Relaxed point defects in InAsSe3 (Cmc21)

Each is one defect in a periodic cell, named by the atoms that it adds and removes. Nearby atoms may have rearranged, and its site needn't be the most stable one. Unless it was free, the lattice is the bulk crystal's, which may come from another functional.

One interstitial Se atom (As10In10Se31), relaxed in r2SCAN+rVV10:
51
Lattice="7.7105 0 -6.597 5.7829 9.7066 0 5.7829 -9.7066 6.597" pbc="T T T"
As 11.663 6.813 -6.372
Se 9.651 4.693 -5.269
Se 6.932 1.301 -4.771
Se 9.695 -1.626 -4.346
Se 11.539 7.987 -4.181
Se 11.771 1.49 -4.068
As 5.504 2.801 -3.18
In 11.612 -3.05 -3.074
As 13.518 2.896 -3.051
In 13.581 6.603 -3.067
In 9.666 6.449 -3.032
Se 8.337 0.871 -2.947
As 9.828 2.74 -2.892
Se 7.779 4.765 -2.056
Se 9.742 -4.768 -2.023
Se 11.72 4.884 -1.99
Se 17.33 1.661 -1.056
Se 5.733 1.583 -0.997
Se 13.53 1.65 -0.902
Se 3.905 -1.57 -0.833
Se 7.756 -1.514 -0.77
Se 11.647 -1.478 -0.767
Se 15.466 -1.479 -0.744
Se 9.869 1.63 -0.66
In 13.497 -6.443 0.096
In 9.656 -6.532 0.191
As 5.876 -2.838 0.234
As 13.558 -2.811 0.249
In 7.703 3.099 0.172
As 7.83 6.718 0.173
As 9.736 -2.857 0.263
In 3.876 3.104 0.254
In 11.698 3.283 0.329
Se 9.625 4.899 1.248
Se 7.8 -4.796 1.323
Se 11.547 -4.84 1.265
Se 5.816 4.828 1.262
Se 5.827 -1.56 2.365
Se 9.703 -1.589 2.392
Se 13.521 -1.643 2.431
Se 9.435 -8.204 2.454
Se 7.753 1.533 2.456
Se 11.592 1.552 2.493
As 9.538 2.935 3.465
As 7.61 -6.855 3.573
In 11.604 -3.16 3.584
In 7.772 -3.057 3.58
Se 5.837 -4.735 4.53
Se 9.702 -4.829 4.598
Se 7.693 -8.12 5.696
Se 11.562 -1.535 5.809

One interstitial Se atom (As10In10Se31, charge +2), loosely relaxed in r2SCAN+rVV10:
51
Lattice="7.7105 0 -6.597 5.7829 9.7066 0 5.7829 -9.7066 6.597" pbc="T T T"
Se 9.601 4.928 -5.411
Se 9.637 -1.542 -4.324
Se 11.569 8.168 -4.323
Se 7.66 1.505 -4.101
Se 11.503 1.521 -4.112
In 13.493 6.557 -3.256
In 11.58 -3.085 -3.161
In 9.629 6.696 -3.222
As 9.476 2.938 -3.125
As 5.697 2.771 -3.036
As 13.061 2.964 -2.956
Se 11.585 4.789 -2.078
Se 9.676 -4.774 -2.008
Se 7.898 4.854 -2.031
Se 7.712 -1.638 -1.019
Se 9.596 1.734 -1.004
Se 11.51 -1.55 -0.883
Se 3.887 -1.488 -0.914
Se 15.374 -1.484 -0.853
Se 5.783 1.616 -0.866
Se 13.353 1.61 -0.924
Se 17.378 1.624 -0.883
As 9.702 -3.118 -0.017
As 5.817 -2.842 0.142
As 17.36 -2.804 0.125
In 9.575 -6.687 0.248
As 13.498 -2.813 0.182
In 3.813 3.147 0.239
As 7.766 6.946 0.153
In 13.484 -6.545 0.285
In 11.512 3.143 0.336
In 7.68 3.235 0.252
Se 7.7 -4.902 1.226
Se 11.481 -4.832 1.22
Se 8.632 0.005 1.234
Se 5.721 4.873 1.191
Se 9.615 4.855 1.274
Se 5.754 -1.581 2.237
Se 13.374 -1.565 2.334
Se 9.616 -8.267 2.53
Se 9.597 -1.688 2.471
Se 11.581 1.518 2.569
Se 7.779 1.695 2.681
In 7.629 -3.161 3.505
As 7.693 -6.851 3.565
In 11.744 -3.335 3.57
As 9.792 2.94 3.628
Se 9.664 -4.777 4.535
Se 5.799 -4.8 4.586
Se 7.694 -8.086 5.708
Se 11.587 -1.509 5.665

One interstitial Se atom (As10In10Se31, charge +4), loosely relaxed in r2SCAN+rVV10:
51
Lattice="7.7105 0 -6.597 5.7829 9.7066 0 5.7829 -9.7066 6.597" pbc="T T T"
Se 9.623 4.822 -5.333
Se 11.548 8.124 -4.384
Se 9.603 -1.497 -4.338
Se 7.707 1.511 -4.046
Se 11.52 1.498 -4.026
In 11.523 -2.985 -3.16
In 13.502 6.611 -3.205
In 9.604 6.723 -3.209
As 9.507 3.003 -3.147
As 5.804 2.792 -3.001
As 13.121 2.932 -2.915
Se 11.677 4.788 -2.085
Se 9.702 -4.75 -1.998
Se 7.884 4.868 -2.021
Se 9.645 1.769 -0.973
Se 7.741 -1.566 -0.915
Se 3.894 -1.487 -0.892
Se 15.361 -1.539 -0.878
Se 2.019 1.618 -0.857
Se 5.84 1.603 -0.868
Se 13.396 1.62 -0.868
Se 17.411 1.633 -0.91
Se 11.531 -1.519 -0.828
As 9.655 -3.126 0
As 17.361 -2.854 0.1
As 5.834 -2.813 0.159
As 13.432 -2.818 0.211
As 7.769 6.918 0.171
In 9.634 -6.695 0.264
In 13.517 -6.591 0.282
In 3.908 3.093 0.35
In 7.715 3.215 0.268
In 11.554 3.228 0.332
Se 11.514 -4.857 1.246
Se 7.765 -4.85 1.25
Se 5.776 4.87 1.212
Se 9.625 4.878 1.317
Se 9.545 0.231 1.461
Se 5.793 -1.566 2.263
Se 13.386 -1.529 2.306
Se 9.584 -1.879 2.445
Se 7.821 1.471 2.5
Se 9.714 -8.252 2.586
Se 11.646 1.634 2.634
In 11.731 -3.302 3.517
In 7.489 -3.239 3.566
As 9.755 3.024 3.649
As 7.974 -6.834 3.67
Se 5.676 -4.926 4.61
Se 9.594 -4.841 4.571
Se 11.569 -1.571 5.661

One interstitial Se atom (As10In10Se31, charge -1, atomic moments summing to 0.6 μB), loosely relaxed in r2SCAN+rVV10:
51
Lattice="7.7105 0 -6.597 5.7829 9.7066 0 5.7829 -9.7066 6.597" pbc="T T T"
As 11.601 6.894 -6.308
Se 9.641 4.836 -5.27
Se 7.436 1.546 -4.336
Se 11.872 1.578 -4.299
Se 9.651 -1.614 -4.219
Se 11.545 8.122 -4.141
As 9.577 2.435 -3.396
As 5.682 2.858 -3.108
In 11.596 -3.071 -3.008
As 13.461 2.92 -2.997
In 9.663 6.532 -3.001
In 7.716 -3.063 -2.942
Se 9.672 0.437 -2.079
Se 9.698 -4.766 -1.95
Se 7.739 4.897 -1.981
Se 11.603 4.915 -1.946
Se 5.815 1.652 -0.969
Se 13.41 1.665 -0.851
Se 17.307 1.671 -0.887
Se 3.862 -1.506 -0.769
Se 1.947 1.642 -0.828
Se 7.634 -1.514 -0.67
Se 11.653 -1.526 -0.688
Se 15.431 -1.457 -0.716
Se 5.793 8.25 -0.729
Se 9.614 1.493 0.017
In 13.459 -6.458 0.19
In 3.888 3.236 0.194
As 7.731 6.811 0.204
In 9.599 -6.536 0.291
As 5.788 -2.853 0.311
As 9.716 -2.861 0.323
As 13.58 -2.872 0.32
In 7.621 3.24 0.268
In 11.587 3.273 0.348
Se 11.536 -4.776 1.302
Se 5.772 4.932 1.335
Se 7.733 -4.807 1.355
Se 9.584 4.883 1.361
Se 9.662 -1.562 2.446
Se 13.515 -1.591 2.449
Se 9.585 -8.167 2.53
Se 5.798 -1.557 2.452
Se 7.658 1.598 2.633
Se 11.638 1.589 2.626
As 7.652 -6.825 3.65
In 11.607 -3.091 3.624
In 7.742 -3.044 3.62
As 9.536 2.909 3.589
Se 5.837 -4.747 4.61
Se 9.683 -4.729 4.636

One interstitial Se atom (As10In10Se31, charge +1, atomic moments summing to 0.7 μB), relaxed in r2SCAN+rVV10:
51
Lattice="7.7105 0 -6.597 5.7829 9.7066 0 5.7829 -9.7066 6.597" pbc="T T T"
As 11.666 6.813 -6.37
Se 9.66 4.721 -5.271
Se 6.926 1.342 -4.775
Se 9.689 -1.647 -4.317
Se 11.555 7.993 -4.208
Se 11.747 1.479 -4.036
Se 8.358 0.789 -3.058
As 5.453 2.869 -3.114
In 13.568 6.573 -3.052
In 11.62 -3.056 -3.05
As 13.533 2.891 -3.031
In 9.666 6.477 -3.049
As 9.849 2.738 -2.899
Se 9.74 -4.79 -2.019
Se 7.779 4.814 -2.028
Se 11.686 4.848 -1.995
Se 5.761 1.591 -0.989
Se 17.345 1.668 -1.033
Se 13.531 1.637 -0.894
Se 3.894 -1.561 -0.841
Se 7.739 -1.529 -0.778
Se 11.648 -1.477 -0.766
Se 15.485 -1.481 -0.771
Se 5.809 8.165 -0.803
Se 9.836 1.624 -0.681
In 13.511 -6.415 0.098
As 7.808 6.735 0.138
In 9.655 -6.542 0.204
As 5.862 -2.844 0.236
As 13.574 -2.792 0.245
In 7.707 3.119 0.19
As 9.744 -2.862 0.255
In 3.877 3.102 0.275
In 11.689 3.264 0.338
Se 7.793 -4.805 1.313
Se 11.545 -4.829 1.264
Se 5.807 4.823 1.27
Se 9.634 4.878 1.272
Se 5.813 -1.557 2.355
Se 9.695 -1.586 2.379
Se 13.531 -1.615 2.409
Se 9.45 -8.192 2.492
Se 7.748 1.525 2.454
Se 11.582 1.542 2.51
In 7.762 -3.057 3.55
In 11.608 -3.142 3.55
As 9.543 2.926 3.462
As 7.602 -6.86 3.589
Se 5.849 -4.749 4.518
Se 9.717 -4.859 4.589
Se 7.702 -8.114 5.715

One interstitial Se atom (As10In10Se31, charge +3, atomic moments summing to 0.7 μB), loosely relaxed in r2SCAN+rVV10:
51
Lattice="7.7105 0 -6.597 5.7829 9.7066 0 5.7829 -9.7066 6.597" pbc="T T T"
Se 9.597 4.85 -5.318
Se 9.625 -1.544 -4.326
Se 11.566 8.167 -4.32
Se 7.668 1.499 -4.09
Se 11.486 1.509 -4.095
In 13.492 6.545 -3.261
In 11.562 -3.083 -3.164
In 9.626 6.731 -3.197
As 9.474 2.921 -3.138
As 5.693 2.773 -3.033
As 13.053 2.962 -2.947
Se 11.586 4.783 -2.065
Se 9.672 -4.786 -2.015
Se 7.908 4.856 -2.03
Se 7.714 -1.651 -1.019
Se 9.58 1.716 -0.959
Se 11.561 -1.568 -0.877
Se 3.88 -1.482 -0.89
Se 15.376 -1.487 -0.878
Se 5.79 1.617 -0.866
Se 13.358 1.617 -0.916
Se 17.382 1.627 -0.9
As 9.707 -3.111 -0.015
As 5.812 -2.87 0.137
As 17.355 -2.809 0.133
In 9.583 -6.683 0.238
As 13.516 -2.834 0.167
In 3.818 3.125 0.236
As 7.764 6.939 0.157
In 13.478 -6.561 0.282
In 7.671 3.27 0.251
In 11.523 3.136 0.354
Se 7.71 -4.879 1.224
Se 11.479 -4.834 1.222
Se 8.511 0.039 1.186
Se 5.704 4.877 1.189
Se 9.629 4.875 1.265
Se 5.751 -1.596 2.222
Se 13.371 -1.58 2.306
Se 9.622 -1.601 2.399
Se 9.622 -8.266 2.528
Se 11.609 1.519 2.583
Se 7.779 1.751 2.669
In 7.654 -3.151 3.465
As 7.721 -6.85 3.575
In 11.744 -3.35 3.563
As 9.847 2.962 3.638
Se 9.652 -4.768 4.539
Se 5.792 -4.802 4.598
Se 7.693 -8.09 5.706
Se 11.545 -1.523 5.671
